Relaxed structures from a DFT study of these cases:
- a 2-atom Mn cluster on bare cubic TaN(100), distorted
- a single Mn adatom on bare cubic TaN(100), distorted
- a 3-atom Mn cluster on bare cubic TaN(100), distorted
- a 4-atom Mn cluster on bare cubic TaN(100), distorted
- a 5-atom Mn cluster on bare cubic TaN(100), distorted
- a 6-atom Mn cluster on bare cubic TaN(100), distorted

They can include metastable forms and reference structures, such as a clean host or a free molecule. Learned potentials proposed many of the starting structures, and made any amorphous part.

A slab (Mn4N48Ta48, net moment 0.4 μB), relaxed in r2SCAN+rVV10 with the first 32 atoms held:
100
Lattice="12.4087 0 0 0 12.4087 0 0 0 23.4" pbc="T T F"
N 0 0 2
N 3.102 0 2
N 6.204 0 2
N 9.307 0 2
Ta 1.551 1.551 2
Ta 4.653 1.551 2
Ta 7.755 1.551 2
Ta 10.858 1.551 2
N 0 3.102 2
N 3.102 3.102 2
N 6.204 3.102 2
N 9.307 3.102 2
Ta 1.551 4.653 2
Ta 4.653 4.653 2
Ta 7.755 4.653 2
Ta 10.858 4.653 2
N 0 6.204 2
N 3.102 6.204 2
N 6.204 6.204 2
N 9.307 6.204 2
Ta 1.551 7.755 2
Ta 4.653 7.755 2
Ta 7.755 7.755 2
Ta 10.858 7.755 2
N 0 9.306 2
N 3.102 9.306 2
N 6.204 9.306 2
N 9.307 9.306 2
Ta 1.551 10.858 2
Ta 4.653 10.858 2
Ta 7.755 10.858 2
Ta 10.858 10.858 2
N 1.529 1.714 4.047
N 4.645 1.362 4.118
N 10.872 1.367 4.113
Ta 3.271 3.087 4.14
Ta 12.232 3.095 4.13
N 1.539 4.467 4.103
N 7.745 4.467 4.113
N 4.62 4.824 4.14
N 10.867 4.832 4.14
Ta 9.156 6.178 4.137
N 4.633 7.553 4.106
N 10.851 7.574 4.133
N 7.777 7.915 4.149
N 1.579 7.951 4.129
Ta 3.292 9.302 4.145
Ta 9.482 9.294 4.108
N 1.612 10.655 4.127
N 7.792 10.679 4.113
N 4.634 11.039 4.123
N 10.816 11.023 4.148
Ta 2.912 0 4.158
Ta 6.32 0.011 4.241
Ta 9.158 0.03 4.161
N 7.74 1.734 4.155
Ta 6.04 3.094 4.231
Ta 9.457 3.098 4.222
Ta 0.154 6.202 4.232
Ta 2.908 6.196 4.168
Ta 6.312 6.189 4.236
Ta 6.074 9.298 4.206
Ta 0.158 12.362 4.178
Ta 12.31 9.326 4.268
Ta 7.671 1.535 6.232
Ta 7.675 4.698 6.219
Ta 4.74 7.741 6.206
Ta 7.67 7.69 6.235
Ta 1.516 7.758 6.211
Ta 10.959 7.8 6.222
Ta 4.771 10.774 6.228
Ta 7.683 10.925 6.198
N 12.276 0.005 6.344
Ta 1.506 1.474 6.276
Ta 4.748 1.575 6.317
Ta 10.753 1.683 6.335
N 0.05 3.126 6.253
N 3.108 3.145 6.275
Ta 10.792 4.566 6.29
Ta 4.75 4.685 6.258
Ta 1.515 4.766 6.302
Ta 10.951 10.722 6.271
N 3.153 12.326 6.297
N 3.117 6.237 6.445
N 3.137 9.293 6.403
N 9.307 9.288 6.392
Ta 1.442 10.818 6.357
N 9.278 12.405 6.415
N 9.162 3.125 6.499
N 9.297 6.215 6.451
N 12.36 6.212 6.546
N 6.228 3.126 6.623
N 6.275 9.278 6.628
N 6.176 12.398 6.627
N 6.189 6.208 6.745
N 0.048 9.243 6.712
Mn 2.906 0.194 8.299
Mn 2.867 2.915 8.29
Mn 0.097 3.004 8.303
Mn 0.126 0.265 8.366

A slab (Mn4N48Ta48, net moment 0.6 μB), relaxed in RPBE with the first 32 atoms held:
100
Lattice="12.4087 0 0 0 12.4087 0 0 0 23.4" pbc="T T F"
N 0 0 2
N 3.102 0 2
N 6.204 0 2
N 9.307 0 2
Ta 1.551 1.551 2
Ta 4.653 1.551 2
Ta 7.755 1.551 2
Ta 10.858 1.551 2
N 0 3.102 2
N 3.102 3.102 2
N 6.204 3.102 2
N 9.307 3.102 2
Ta 1.551 4.653 2
Ta 4.653 4.653 2
Ta 7.755 4.653 2
Ta 10.858 4.653 2
N 0 6.204 2
N 3.102 6.204 2
N 6.204 6.204 2
N 9.307 6.204 2
Ta 1.551 7.755 2
Ta 4.653 7.755 2
Ta 7.755 7.755 2
Ta 10.858 7.755 2
N 0 9.306 2
N 3.102 9.306 2
N 6.204 9.306 2
N 9.307 9.306 2
Ta 1.551 10.858 2
Ta 4.653 10.858 2
Ta 7.755 10.858 2
Ta 10.858 10.858 2
N 1.539 1.709 4.102
Ta 6.314 0.009 4.246
Ta 9.161 0.011 4.206
N 4.646 1.393 4.175
N 10.859 1.385 4.152
N 7.751 1.721 4.162
Ta 3.241 3.095 4.181
Ta 12.259 3.108 4.176
N 1.549 4.501 4.169
N 7.757 4.484 4.161
N 4.636 4.817 4.185
N 10.84 4.826 4.177
Ta 2.952 6.21 4.19
Ta 6.321 6.197 4.245
Ta 9.15 6.203 4.196
N 4.647 7.588 4.178
N 10.844 7.595 4.185
N 1.534 7.92 4.157
N 7.765 7.914 4.164
Ta 3.224 9.305 4.196
Ta 9.444 9.312 4.214
N 1.56 10.687 4.157
N 7.763 10.704 4.156
N 4.64 11.009 4.179
N 10.843 11.026 4.163
Ta 0.142 12.393 4.23
Ta 2.953 12.404 4.178
Ta 6.074 3.102 4.295
Ta 9.454 3.102 4.272
Ta 0.112 6.196 4.293
Ta 6.099 9.302 4.272
Ta 12.288 9.326 4.307
Ta 7.712 1.58 6.298
Ta 7.721 4.632 6.307
Ta 1.499 7.746 6.296
Ta 4.74 7.809 6.316
Ta 7.689 7.793 6.32
Ta 10.903 7.769 6.322
Ta 10.85 10.745 6.327
Ta 7.694 10.799 6.304
Ta 1.524 1.485 6.364
Ta 4.761 1.621 6.423
Ta 10.773 1.607 6.412
N 0.008 3.126 6.359
N 3.093 3.15 6.372
Ta 4.757 4.608 6.353
Ta 10.828 4.647 6.373
Ta 1.504 4.775 6.405
Ta 4.772 10.735 6.354
Ta 1.476 10.842 6.421
N 3.178 12.343 6.352
N 3.126 6.229 6.498
N 3.111 9.289 6.531
N 9.271 12.392 6.516
N 12.284 12.369 6.472
N 9.277 6.218 6.564
N 9.295 9.273 6.64
N 6.215 12.397 6.626
N 9.26 3.124 6.653
N 6.203 6.206 6.707
N 12.36 6.236 6.707
N 6.262 3.116 6.823
N 0.001 9.284 6.77
N 6.241 9.279 6.938
Mn 2.939 0.21 8.338
Mn 2.829 2.86 8.379
Mn 0.132 2.979 8.363
Mn 0.228 0.351 8.461

A slab (Mn4N48Ta48, net moment 1.7 μB), relaxed in r2SCAN+rVV10 with the first 32 atoms held:
100
Lattice="12.4087 0 0 0 12.4087 0 0 0 23.4" pbc="T T F"
N 0 0 2
N 3.102 0 2
N 6.204 0 2
N 9.307 0 2
Ta 1.551 1.551 2
Ta 4.653 1.551 2
Ta 7.755 1.551 2
Ta 10.858 1.551 2
N 0 3.102 2
N 3.102 3.102 2
N 6.204 3.102 2
N 9.307 3.102 2
Ta 1.551 4.653 2
Ta 4.653 4.653 2
Ta 7.755 4.653 2
Ta 10.858 4.653 2
N 0 6.204 2
N 3.102 6.204 2
N 6.204 6.204 2
N 9.307 6.204 2
Ta 1.551 7.755 2
Ta 4.653 7.755 2
Ta 7.755 7.755 2
Ta 10.858 7.755 2
N 0 9.306 2
N 3.102 9.306 2
N 6.204 9.306 2
N 9.307 9.306 2
Ta 1.551 10.858 2
Ta 4.653 10.858 2
Ta 7.755 10.858 2
Ta 10.858 10.858 2
Ta 2.898 0.011 4.144
Ta 9.145 0.011 4.117
N 4.621 1.369 4.132
N 10.843 1.389 4.146
N 7.758 1.724 4.143
N 1.567 1.753 4.112
Ta 3.299 3.107 4.135
Ta 9.452 3.122 4.125
N 1.57 4.465 4.123
N 7.749 4.497 4.141
N 10.861 4.82 4.136
N 4.635 4.853 4.102
Ta 2.903 6.21 4.134
Ta 9.157 6.192 4.124
N 4.636 7.563 4.128
N 10.853 7.594 4.137
N 1.585 7.946 4.112
N 7.773 7.931 4.146
Ta 3.305 9.305 4.144
Ta 9.468 9.307 4.116
N 1.596 10.678 4.119
N 4.611 11.048 4.105
N 10.85 11.045 4.14
Ta 0.131 0.013 4.212
Ta 6.303 0 4.242
Ta 6.074 3.109 4.208
Ta 0.13 6.203 4.206
Ta 6.075 9.299 4.214
Ta 12.313 9.317 4.238
N 7.762 10.684 4.155
Ta 12.269 3.107 4.266
Ta 6.344 6.213 4.265
Ta 1.516 1.525 6.201
Ta 4.744 1.482 6.222
N 9.252 3.088 6.228
Ta 4.71 4.632 6.196
Ta 1.493 4.665 6.21
N 9.36 6.222 6.228
Ta 1.454 7.826 6.212
Ta 4.683 7.777 6.209
Ta 1.456 10.806 6.223
Ta 10.965 10.778 6.232
Ta 4.747 10.896 6.212
Ta 7.655 10.931 6.237
Ta 7.624 1.403 6.3
Ta 10.991 1.65 6.327
Ta 7.618 7.654 6.329
Ta 10.989 7.902 6.296
N 9.309 9.336 6.333
N 9.307 12.38 6.331
N 3.148 3.081 6.395
Ta 11.023 4.547 6.381
Ta 7.586 4.755 6.381
N 3.054 6.225 6.39
N 3.122 9.327 6.42
N 3.081 12.388 6.414
N 6.19 3.074 6.509
N 0.012 6.231 6.503
N 12.388 0.009 6.588
N 0.169 3.069 6.647
N 6.03 6.232 6.643
N 6.227 9.295 6.594
N 0.045 9.334 6.848
N 6.154 12.377 6.832
Mn 9.235 3.062 8.136
Mn 9.366 6.233 8.137
Mn 10.802 4.565 9.366
Mn 7.808 4.726 9.375

A slab (Mn4N48Ta48, net moment 2.7 μB), relaxed in RPBE with the first 32 atoms held:
100
Lattice="12.4087 0 0 0 12.4087 0 0 0 23.4" pbc="T T F"
N 0 0 2
N 3.102 0 2
N 6.204 0 2
N 9.307 0 2
Ta 1.551 1.551 2
Ta 4.653 1.551 2
Ta 7.755 1.551 2
Ta 10.858 1.551 2
N 0 3.102 2
N 3.102 3.102 2
N 6.204 3.102 2
N 9.307 3.102 2
Ta 1.551 4.653 2
Ta 4.653 4.653 2
Ta 7.755 4.653 2
Ta 10.858 4.653 2
N 0 6.204 2
N 3.102 6.204 2
N 6.204 6.204 2
N 9.307 6.204 2
Ta 1.551 7.755 2
Ta 4.653 7.755 2
Ta 7.755 7.755 2
Ta 10.858 7.755 2
N 0 9.306 2
N 3.102 9.306 2
N 6.204 9.306 2
N 9.307 9.306 2
Ta 1.551 10.858 2
Ta 4.653 10.858 2
Ta 7.755 10.858 2
Ta 10.858 10.858 2
N 1.549 4.478 4.149
N 4.656 4.83 4.15
Ta 2.934 -0.001 4.197
Ta 9.171 0.006 4.174
N 4.627 1.382 4.163
N 10.844 1.396 4.19
N 1.558 1.726 4.161
N 7.761 1.704 4.191
Ta 3.262 3.103 4.186
Ta 6.086 3.1 4.243
Ta 9.44 3.121 4.178
N 7.743 4.503 4.186
N 10.869 4.803 4.183
Ta 0.117 6.206 4.243
Ta 2.944 6.205 4.186
Ta 9.172 6.185 4.177
N 4.648 7.581 4.161
N 10.851 7.602 4.19
N 1.576 7.925 4.163
N 7.769 7.912 4.19
Ta 3.27 9.307 4.197
Ta 9.442 9.302 4.173
N 1.581 10.689 4.16
N 7.762 10.697 4.181
N 4.623 11.025 4.159
N 10.852 11.019 4.181
Ta 0.114 0.004 4.256
Ta 12.271 3.094 4.302
Ta 6.342 6.213 4.303
Ta 6.09 9.303 4.257
Ta 12.317 9.31 4.268
Ta 6.295 12.406 4.267
Ta 1.527 1.528 6.29
Ta 4.723 1.474 6.302
N 9.243 3.084 6.306
Ta 4.677 4.649 6.282
Ta 1.528 4.658 6.282
N 9.37 6.221 6.307
Ta 1.48 7.832 6.302
Ta 4.679 7.777 6.29
Ta 1.472 10.818 6.311
Ta 10.957 10.788 6.318
Ta 4.732 10.898 6.312
Ta 7.655 10.927 6.318
Ta 7.627 1.42 6.378
Ta 10.96 1.616 6.413
Ta 7.654 7.691 6.412
Ta 10.984 7.886 6.377
N 9.301 9.328 6.442
N 9.312 12.388 6.441
N 3.141 3.075 6.519
Ta 11.022 4.585 6.483
Ta 7.593 4.723 6.482
N 3.063 6.232 6.52
N 3.125 9.331 6.549
N 3.079 12.385 6.55
N 6.164 3.075 6.592
N 0.041 6.233 6.591
N 12.395 0.006 6.713
N 0.147 3.072 6.71
N 6.058 6.234 6.714
N 6.217 9.3 6.711
N 0.043 9.336 6.968
N 6.161 12.379 6.97
Mn 9.368 3.237 8.199
Mn 9.249 6.058 8.201
Mn 7.847 4.603 9.539
Mn 10.792 4.688 9.516

A slab (Mn5N48Ta48, net moment 16.9 μB), relaxed in PBEsol with the first 32 atoms held:
101
Lattice="12.4087 0 0 0 12.4087 0 0 0 23.4" pbc="T T F"
N 0 0 2
N 3.102 0 2
N 6.204 0 2
N 9.307 0 2
Ta 1.551 1.551 2
Ta 4.653 1.551 2
Ta 7.755 1.551 2
Ta 10.858 1.551 2
N 0 3.102 2
N 3.102 3.102 2
N 6.204 3.102 2
N 9.307 3.102 2
Ta 1.551 4.653 2
Ta 4.653 4.653 2
Ta 7.755 4.653 2
Ta 10.858 4.653 2
N 0 6.204 2
N 3.102 6.204 2
N 6.204 6.204 2
N 9.307 6.204 2
Ta 1.551 7.755 2
Ta 4.653 7.755 2
Ta 7.755 7.755 2
Ta 10.858 7.755 2
N 0 9.306 2
N 3.102 9.306 2
N 6.204 9.306 2
N 9.307 9.306 2
Ta 1.551 10.858 2
Ta 4.653 10.858 2
Ta 7.755 10.858 2
Ta 10.858 10.858 2
Ta 2.948 0 4.148
N 4.632 1.379 4.114
N 10.836 1.397 4.124
N 1.56 1.718 4.118
N 7.772 1.717 4.126
N 1.551 4.498 4.116
N 7.737 4.485 4.136
N 4.67 4.815 4.122
N 10.873 4.821 4.126
Ta 6.363 6.203 4.112
N 4.659 7.604 4.126
N 10.846 7.582 4.144
N 1.566 7.922 4.116
N 7.771 7.917 4.063
Ta 9.476 9.315 4.1
N 1.535 10.691 4.106
N 7.759 10.703 4.128
N 4.661 11.031 4.101
N 10.863 11.023 4.139
Ta 9.147 12.401 4.145
Ta 0.12 0.008 4.17
Ta 6.348 0.009 4.179
Ta 3.239 3.108 4.171
Ta 6.083 3.097 4.201
Ta 9.429 3.119 4.185
Ta 12.283 3.102 4.197
Ta 0.128 6.219 4.18
Ta 2.977 6.208 4.167
Ta 9.163 6.182 4.152
Ta 3.246 9.31 4.194
Ta 6.079 9.313 4.185
Ta 12.272 9.291 4.201
Ta 1.527 1.572 6.21
Ta 4.662 1.591 6.201
Ta 10.932 1.649 6.239
Ta 1.537 4.634 6.208
Ta 4.614 4.567 6.244
Ta 10.94 4.567 6.225
N 6.129 6.163 6.244
Ta 1.543 7.766 6.206
Ta 7.748 7.751 6.242
N 9.302 9.334 6.199
Ta 1.555 10.835 6.196
Ta 4.579 10.854 6.201
N 9.358 0.03 6.283
Ta 7.68 1.547 6.259
Ta 7.777 4.6 6.327
Ta 4.593 7.82 6.308
Ta 10.95 7.801 6.321
Ta 10.992 10.785 6.313
Ta 7.609 10.896 6.344
N 3.084 6.19 6.447
N 9.39 6.17 6.394
N 0.024 0.005 6.481
N 3.069 0.025 6.471
N 6.095 0.019 6.479
N 3.078 3.082 6.549
N 9.316 3.084 6.499
N 0.013 6.195 6.517
N 6.193 3.092 6.555
N 0.085 9.294 6.589
N 3.073 9.315 6.58
N 6.112 9.358 6.569
N 0.055 3.103 6.653
Mn 6.33 6.274 8.096
Mn 9.238 9.36 8.073
Mn 9.212 12.04 8.123
Mn 8.854 6.702 8.224
Mn 6.734 8.758 8.313

A slab (Mn5N48Ta48, net moment 16.9 μB), relaxed in PBEsol with the first 32 atoms held:
101
Lattice="12.4087 0 0 0 12.4087 0 0 0 23.4" pbc="T T F"
N 0 0 2
N 3.102 0 2
N 6.204 0 2
N 9.307 0 2
Ta 1.551 1.551 2
Ta 4.653 1.551 2
Ta 7.755 1.551 2
Ta 10.858 1.551 2
N 0 3.102 2
N 3.102 3.102 2
N 6.204 3.102 2
N 9.307 3.102 2
Ta 1.551 4.653 2
Ta 4.653 4.653 2
Ta 7.755 4.653 2
Ta 10.858 4.653 2
N 0 6.204 2
N 3.102 6.204 2
N 6.204 6.204 2
N 9.307 6.204 2
Ta 1.551 7.755 2
Ta 4.653 7.755 2
Ta 7.755 7.755 2
Ta 10.858 7.755 2
N 0 9.306 2
N 3.102 9.306 2
N 6.204 9.306 2
N 9.307 9.306 2
Ta 1.551 10.858 2
Ta 4.653 10.858 2
Ta 7.755 10.858 2
Ta 10.858 10.858 2
N 4.671 1.385 4.13
N 10.865 1.394 4.119
N 1.536 1.719 4.104
N 7.743 1.707 4.122
Ta 6.05 3.1 4.109
N 1.554 4.492 4.136
N 7.747 4.497 4.135
N 4.642 4.817 4.063
N 10.851 4.821 4.125
Ta 0.154 6.198 4.142
Ta 2.931 6.214 4.102
N 4.655 7.598 4.138
N 10.87 7.592 4.118
N 1.528 7.916 4.135
N 7.736 7.921 4.121
N 1.548 10.7 4.114
N 7.752 10.686 4.114
N 4.646 11.019 4.119
N 10.868 11.022 4.125
Ta 0.143 -0.001 4.157
Ta 2.991 0.021 4.207
Ta 9.187 -0.001 4.188
Ta 3.236 3.087 4.167
Ta 9.417 3.111 4.201
Ta 12.267 3.119 4.162
Ta 6.344 6.206 4.16
Ta 9.176 6.203 4.202
Ta 3.22 9.29 4.205
Ta 6.051 9.304 4.155
Ta 9.429 9.306 4.187
Ta 12.265 9.307 4.153
Ta 6.343 12.403 4.153
Ta 1.532 1.45 6.202
Ta 7.83 1.463 6.242
Ta 10.815 1.558 6.209
N 6.27 3.049 6.235
Ta 4.619 4.622 6.24
Ta 10.799 4.604 6.246
N 3.107 6.212 6.21
Ta 7.852 7.773 6.218
Ta 10.77 7.825 6.229
Ta 4.618 10.835 6.209
Ta 10.802 10.841 6.219
Ta 1.596 10.883 6.206
Ta 7.809 10.875 6.204
Ta 4.587 1.536 6.323
Ta 7.858 4.698 6.31
N 12.367 6.243 6.295
Ta 1.628 7.854 6.33
Ta 4.619 7.852 6.308
N 12.387 3.037 6.448
Ta 1.525 4.55 6.372
N 6.235 6.262 6.403
N 12.397 9.336 6.43
N 6.209 12.382 6.424
N 3.021 3.016 6.528
N 6.224 9.329 6.451
N 12.385 12.371 6.471
N 9.295 3.072 6.555
N 9.35 6.223 6.569
N 9.287 9.341 6.644
N 3.097 9.377 6.595
N 3.111 12.396 6.601
N 9.343 12.388 6.618
Mn 6.115 3.204 8.089
Mn 0.417 6.13 8.125
Mn 3.052 6.15 8.083
Mn 5.698 5.724 8.215
Mn 3.593 3.617 8.314

A slab (Mn5N48Ta48, net moment 17 μB), relaxed in PBEsol with the first 32 atoms held:
101
Lattice="12.4087 0 0 0 12.4087 0 0 0 23.4" pbc="T T F"
N 0 0 2
N 3.102 0 2
N 6.204 0 2
N 9.307 0 2
Ta 1.551 1.551 2
Ta 4.653 1.551 2
Ta 7.755 1.551 2
Ta 10.858 1.551 2
N 0 3.102 2
N 3.102 3.102 2
N 6.204 3.102 2
N 9.307 3.102 2
Ta 1.551 4.653 2
Ta 4.653 4.653 2
Ta 7.755 4.653 2
Ta 10.858 4.653 2
N 0 6.204 2
N 3.102 6.204 2
N 6.204 6.204 2
N 9.307 6.204 2
Ta 1.551 7.755 2
Ta 4.653 7.755 2
Ta 7.755 7.755 2
Ta 10.858 7.755 2
N 0 9.306 2
N 3.102 9.306 2
N 6.204 9.306 2
N 9.307 9.306 2
Ta 1.551 10.858 2
Ta 4.653 10.858 2
Ta 7.755 10.858 2
Ta 10.858 10.858 2
Ta 2.937 0.013 4.128
Ta 9.14 0.002 4.144
N 4.633 1.382 4.116
N 10.836 1.393 4.134
N 1.555 1.726 4.114
N 7.77 1.718 4.126
N 1.556 4.489 4.114
N 7.747 4.493 4.145
N 4.655 4.816 4.121
N 10.863 4.826 4.13
Ta 2.959 6.201 4.148
Ta 6.349 6.204 4.114
N 4.643 7.607 4.126
N 1.575 7.921 4.113
N 7.783 7.912 4.057
Ta 9.485 9.309 4.104
N 1.546 10.694 4.102
N 7.782 10.707 4.126
N 4.64 11.038 4.104
N 10.852 11.026 4.144
Ta 0.109 0.01 4.183
Ta 6.34 0.002 4.183
Ta 3.244 3.109 4.163
Ta 6.1 3.108 4.222
Ta 9.436 3.116 4.168
Ta 12.285 3.102 4.205
Ta 0.12 6.212 4.189
Ta 9.154 6.184 4.151
N 10.845 7.577 4.153
Ta 3.256 9.31 4.171
Ta 6.109 9.319 4.187
Ta 12.279 9.29 4.206
Ta 1.499 1.566 6.201
Ta 4.692 1.594 6.203
Ta 4.654 4.547 6.249
Ta 1.492 4.636 6.199
Ta 10.95 4.566 6.227
Ta 1.508 7.748 6.198
Ta 7.656 7.835 6.225
N 9.31 9.332 6.208
Ta 1.524 10.841 6.186
Ta 4.668 10.821 6.206
N 9.325 0.02 6.271
Ta 7.663 1.568 6.256
Ta 10.944 1.645 6.251
Ta 7.729 4.556 6.327
N 6.137 6.174 6.263
N 9.332 6.195 6.35
Ta 10.981 7.809 6.323
Ta 4.7 7.871 6.314
Ta 7.569 10.792 6.342
Ta 11.017 10.783 6.308
N 3.084 0.006 6.398
N 3.085 6.193 6.37
N 0.014 0.007 6.511
N 6.126 0.011 6.5
N 3.08 3.086 6.496
N 9.32 3.091 6.476
N 12.403 6.192 6.548
N 3.091 9.305 6.487
N 6.188 3.073 6.623
N 0.103 9.296 6.622
N 0.051 3.098 6.69
N 6.065 9.388 6.952
Mn 6.32 6.2 8.128
Mn 9.298 9.336 8.082
Mn 9.24 12.036 8.114
Mn 8.85 6.703 8.197
Mn 6.886 8.647 8.515

A slab (Mn5N48Ta48, net moment 4 μB), relaxed in PBEsol with the first 32 atoms held:
101
Lattice="12.4087 0 0 0 12.4087 0 0 0 23.4" pbc="T T F"
N 0 0 2
N 3.102 0 2
N 6.204 0 2
N 9.307 0 2
Ta 1.551 1.551 2
Ta 4.653 1.551 2
Ta 7.755 1.551 2
Ta 10.858 1.551 2
N 0 3.102 2
N 3.102 3.102 2
N 6.204 3.102 2
N 9.307 3.102 2
Ta 1.551 4.653 2
Ta 4.653 4.653 2
Ta 7.755 4.653 2
Ta 10.858 4.653 2
N 0 6.204 2
N 3.102 6.204 2
N 6.204 6.204 2
N 9.307 6.204 2
Ta 1.551 7.755 2
Ta 4.653 7.755 2
Ta 7.755 7.755 2
Ta 10.858 7.755 2
N 0 9.306 2
N 3.102 9.306 2
N 6.204 9.306 2
N 9.307 9.306 2
Ta 1.551 10.858 2
Ta 4.653 10.858 2
Ta 7.755 10.858 2
Ta 10.858 10.858 2
N 7.791 4.493 4.041
N 4.641 1.37 4.111
N 10.857 1.378 4.137
N 1.551 1.721 4.103
N 7.782 1.698 4.106
Ta 9.486 3.095 4.11
N 1.581 4.49 4.109
N 4.638 4.808 4.126
N 10.845 4.831 4.143
Ta 6.351 6.196 4.148
N 4.67 7.588 4.116
N 10.873 7.584 4.124
N 1.541 7.926 4.115
N 7.739 7.914 4.131
N 1.559 10.684 4.111
N 7.772 10.69 4.118
N 4.631 11.024 4.112
N 10.842 11.025 4.127
Ta 2.941 12.402 4.135
Ta 9.148 0.003 4.169
Ta 3.259 3.099 4.182
Ta 6.105 3.085 4.175
Ta 12.277 3.118 4.199
Ta 0.13 6.203 4.186
Ta 2.966 6.215 4.151
Ta 9.157 6.224 4.153
Ta 3.236 9.296 4.174
Ta 6.098 9.301 4.216
Ta 9.435 9.293 4.189
Ta 12.279 9.315 4.206
Ta 0.123 12.401 4.176
Ta 6.338 12.4 4.166
Ta 1.534 1.556 6.186
Ta 4.673 1.595 6.215
N 9.324 3.088 6.193
Ta 7.613 4.545 6.191
Ta 1.532 4.665 6.196
Ta 1.517 7.776 6.199
Ta 10.916 7.838 6.229
Ta 4.61 7.857 6.23
Ta 1.516 10.845 6.198
Ta 4.668 10.804 6.199
Ta 7.686 10.835 6.231
Ta 10.902 10.772 6.236
Ta 7.56 1.596 6.308
Ta 11.035 1.622 6.303
Ta 4.7 4.544 6.295
Ta 11.02 4.61 6.311
N 6.142 6.259 6.326
Ta 7.761 7.876 6.311
N 9.298 0.009 6.364
N 3.104 6.213 6.399
N 9.335 6.207 6.358
N 3.095 12.406 6.41
N 3.094 3.101 6.49
N 0.011 6.232 6.531
N 3.068 9.329 6.536
N 9.316 9.337 6.541
N 0.013 12.393 6.499
N 6.133 12.379 6.479
N 0.124 3.113 6.595
N 0.032 9.315 6.644
N 6.177 9.32 6.597
N 6.06 3.018 6.993
Mn 9.24 3.159 8.013
Mn 9.284 0.731 8.217
Mn 8.932 5.646 8.163
Mn 6.532 6.103 8.207
Mn 6.976 3.687 8.513

A slab (Mn5N48Ta48, net moment 8.8 μB), relaxed in PBEsol with the first 32 atoms held:
101
Lattice="12.4087 0 0 0 12.4087 0 0 0 23.4" pbc="T T F"
N 0 0 2
N 3.102 0 2
N 6.204 0 2
N 9.307 0 2
Ta 1.551 1.551 2
Ta 4.653 1.551 2
Ta 7.755 1.551 2
Ta 10.858 1.551 2
N 0 3.102 2
N 3.102 3.102 2
N 6.204 3.102 2
N 9.307 3.102 2
Ta 1.551 4.653 2
Ta 4.653 4.653 2
Ta 7.755 4.653 2
Ta 10.858 4.653 2
N 0 6.204 2
N 3.102 6.204 2
N 6.204 6.204 2
N 9.307 6.204 2
Ta 1.551 7.755 2
Ta 4.653 7.755 2
Ta 7.755 7.755 2
Ta 10.858 7.755 2
N 0 9.306 2
N 3.102 9.306 2
N 6.204 9.306 2
N 9.307 9.306 2
Ta 1.551 10.858 2
Ta 4.653 10.858 2
Ta 7.755 10.858 2
Ta 10.858 10.858 2
N 4.642 1.381 4.123
N 10.855 1.376 4.12
N 1.554 1.707 4.139
N 7.755 1.723 4.108
Ta 3.259 3.107 4.131
Ta 12.259 3.098 4.136
N 1.55 4.49 4.091
N 7.755 4.484 4.114
N 4.648 4.824 4.138
N 10.867 4.82 4.135
Ta 0.163 6.221 4.128
Ta 2.943 6.22 4.125
N 4.65 7.594 4.121
N 10.857 7.589 4.111
N 1.557 7.938 4.144
N 7.76 7.92 4.116
N 1.553 10.685 4.106
N 7.763 10.692 4.124
N 4.651 11.033 4.11
N 10.842 11.03 4.114
Ta 0.135 0.003 4.194
Ta 2.947 0 4.16
Ta 6.331 0.004 4.184
Ta 9.16 0.001 4.166
Ta 6.063 3.106 4.191
Ta 9.453 3.101 4.178
Ta 6.327 6.198 4.19
Ta 9.176 6.198 4.176
Ta 3.239 9.305 4.162
Ta 6.078 9.308 4.195
Ta 9.447 9.306 4.173
Ta 12.279 9.301 4.191
Ta 7.737 1.548 6.199
Ta 10.801 1.547 6.23
Ta 4.752 1.557 6.234
Ta 7.742 4.662 6.201
Ta 7.735 7.764 6.202
Ta 4.744 7.858 6.232
Ta 10.815 7.857 6.225
Ta 4.7 10.835 6.198
Ta 10.887 10.844 6.201
Ta 1.516 10.881 6.196
Ta 7.72 10.87 6.216
Ta 1.515 1.444 6.318
N 3.12 3.048 6.263
N 12.387 3.071 6.276
Ta 4.754 4.61 6.324
Ta 10.76 4.61 6.322
Ta 1.552 4.68 6.279
N 12.313 6.239 6.267
N 3.189 6.259 6.256
Ta 1.523 7.792 6.351
N 3.109 9.332 6.448
N 3.125 12.389 6.433
N 9.258 3.08 6.506
N 6.213 6.219 6.517
N 9.29 6.227 6.477
N 0.001 9.326 6.536
N 9.281 9.346 6.525
N 9.287 12.392 6.506
N 12.363 12.391 6.528
N 6.26 3.093 6.561
N 6.249 9.336 6.616
N 6.211 12.404 6.582
Mn 0.245 3.378 8.147
Mn 2.854 3.366 8.134
Mn 0.251 5.982 8.134
Mn 2.847 5.987 8.122
Mn 1.558 4.668 9.632
